Crystal record: MgScSe2I (P2/m)

MgScSe2I was built from MgAlSe2I (P2/m; itself a randomly generated crystal) by replacing Al by Sc.

PBEsol: plane-wave DFT (VASP), gave the structure
G0W0@PBE: many-body GW (VASP), at the PBEsol geometry
PET-OMat-S+D3(BJ): machine-learned potential, relaxed for itself

Computing times, on virtual CPUs of a shared server
Method | k-points | One run
PBEsol (VASP) | 6×7×4 | 63 s on 1 CPU
r2SCAN (VASP) | 6×7×4 | 4.5 min on 1 CPU
B3LYP (VASP) | 3×4×2 | 2.4 min on 2 CPUs
G0W0@PBE (VASP) | 3×3×2 | 6 min on 8 CPUs
PET-OMat-S+D3(BJ) | n/a | under 1 s on 1 CPU
One run is the wall time to compute the 5-atom cell from scratch, at fixed geometry with those k-points, plus any analysis of its bands, orbitals and charges, which differs between methods.

A machine-learned potential finds that this structure, once disturbed, distorts and gains at least 81 meV per atom. The G0W0@PBE k-mesh misses a band edge, which was reached by a step of 0.42 eV along the PBEsol bands. Spin-orbit coupling is left out of the properties listed below, though the crystal holds I. The formation energy's elemental references include the I2 molecule.

{"space_group": "P2/m (No. 10)", "abc_angstrom": [4.407, 3.856, 8.237], "angles": [90, 103.98, 90], "sites": [["Mg", "1h", 0.5, 0.5, 0.5], ["Sc", "1d", 0.5, 0, 0], ["Se", "2n", 0.3329, 0.5, 0.1775], ["I", "1c", 0, 0, 0.5]]}

Property | Method and value
Band gap (eV) | PBEsol gives 1.04, G0W0@PBE gives 2.37
Formation energy (eV/atom) | PBEsol gives −1.129, PET-OMat-S+D3(BJ) gives −1.164
Volume per atom (Å³) | PBEsol gives 27.17, PET-OMat-S+D3(BJ) gives 26.68
Bulk modulus (GPa) | PBEsol gives 31
Harmonic-mean electron mass (m_e) | PBEsol gives 0.739
Shear modulus (GPa) | PBEsol gives 13

In PBEsol the gap is indirect; the valence edge is mainly Se p and I p; the conduction edge is mainly Sc d.

At 0 K, PBEsol finds it unstable, with imaginary vibration at the zone centre (down to 103i cm⁻¹).